Relaxed surfaces of Cu4Si4As4S3Se (Pm)

Miller indices refer to the conventional cell with roughly a = 7.6 Å, b = 3.8 Å, c = 10.9 Å, beta = 90.0°. A slab's termination, or an adsorbate's site, needn't be the most stable one. Unless it was free, the lattice is the bulk crystal's, which may come from another functional.

A (100) slab (8 As, 8 Cu, 6 S, 2 Se and 8 Si atoms), relaxed in r2SCAN with the first 16 atoms held:
32
Lattice="3.7866 0 0 0 10.8488 0 0 0 27.4787" pbc="T T F"
Si 1.893 2.429 10.883
As 0 3.897 10.94
Si 1.893 7.813 10.932
As 0 9.275 10.95
Se 1.893 1.323 12.841
Cu 0 5.444 12.777
S 1.893 6.755 12.774
Cu 0 10.71 12.807
Cu 1.893 8.127 14.637
Cu 1.893 2.822 14.735
S 0 4.09 14.657
S 0 9.421 14.682
As 1.893 1.16 16.447
Si 0 5.143 16.494
As 1.893 6.598 16.469
Si 0 10.532 16.491
S 0 4.106 7.04
S 0 9.532 7.046
Cu 1.893 3.027 7.516
Cu 1.893 8.456 7.534
As 1.893 1.135 8.888
Si 0 5.103 8.892
As 1.893 6.567 8.908
Si 0 10.514 8.906
Si 1.893 2.384 18.509
As 0 3.855 18.484
Si 1.893 7.802 18.517
As 0 9.268 18.503
Cu 0 0.228 19.926
Cu 0 5.731 19.879
S 1.893 6.812 20.371
Se 1.893 1.463 20.564
